Relaxed crystal structures

YIr2In (Fm-3m), relaxed in r2SCAN:
{"group": "Fm-3m", "cell": {"a": 6.624}, "sites": [["In", "4a", 0, 0, 0], ["Y", "4b", 0.5, 0.5, 0.5], ["Ir", "8c", 0.25, 0.25, 0.25]]}

Fe2TaIn (Fm-3m), relaxed in r2SCAN:
{"group": "Fm-3m", "cell": {"a": 6.216}, "sites": [["In", "4a", 0, 0, 0], ["Ta", "4b", 0.5, 0.5, 0.5], ["Fe", "8c", 0.25, 0.25, 0.25]]}

Fe2TaIn (Fm-3m), no spin, relaxed in r2SCAN:
{"group": "Fm-3m", "cell": {"a": 6.075}, "sites": [["In", "4a", 0, 0, 0], ["Ta", "4b", 0.5, 0.5, 0.5], ["Fe", "8c", 0.25, 0.25, 0.25]]}

Fe2TaIn (Fm-3m), relaxed in PBEsol:
{"group": "Fm-3m", "cell": {"a": 6.046}, "sites": [["In", "4a", 0, 0, 0], ["Ta", "4b", 0.5, 0.5, 0.5], ["Fe", "8c", 0.25, 0.25, 0.25]]}

Os2NbIn (Fm-3m), relaxed in r2SCAN:
{"group": "Fm-3m", "cell": {"a": 6.381}, "sites": [["In", "4a", 0, 0, 0], ["Nb", "4b", 0.5, 0.5, 0.5], ["Os", "8c", 0.25, 0.25, 0.25]]}

Ru2WIn (Fm-3m), relaxed in r2SCAN:
{"group": "Fm-3m", "cell": {"a": 6.292}, "sites": [["In", "4a", 0, 0, 0], ["W", "4b", 0.5, 0.5, 0.5], ["Ru", "8c", 0.25, 0.25, 0.25]]}

Ru2TaSn (I4/mmm), relaxed in r2SCAN:
{"group": "I4/mmm", "cell": {"a": 4.567, "c": 6.159}, "sites": [["Ru", "4d", 0, 0.5, 0.25], ["Ta", "2a", 0, 0, 0], ["Sn", "2b", 0, 0, 0.5]]}

Os2HfIn (Fm-3m), relaxed in r2SCAN:
{"group": "Fm-3m", "cell": {"a": 6.459}, "sites": [["In", "4a", 0, 0, 0], ["Hf", "4b", 0.5, 0.5, 0.5], ["Os", "8c", 0.25, 0.25, 0.25]]}

Rh2MnIn (Fm-3m), relaxed in r2SCAN:
{"group": "Fm-3m", "cell": {"a": 6.252}, "sites": [["In", "4a", 0, 0, 0], ["Mn", "4b", 0.5, 0.5, 0.5], ["Rh", "8c", 0.25, 0.25, 0.25]]}
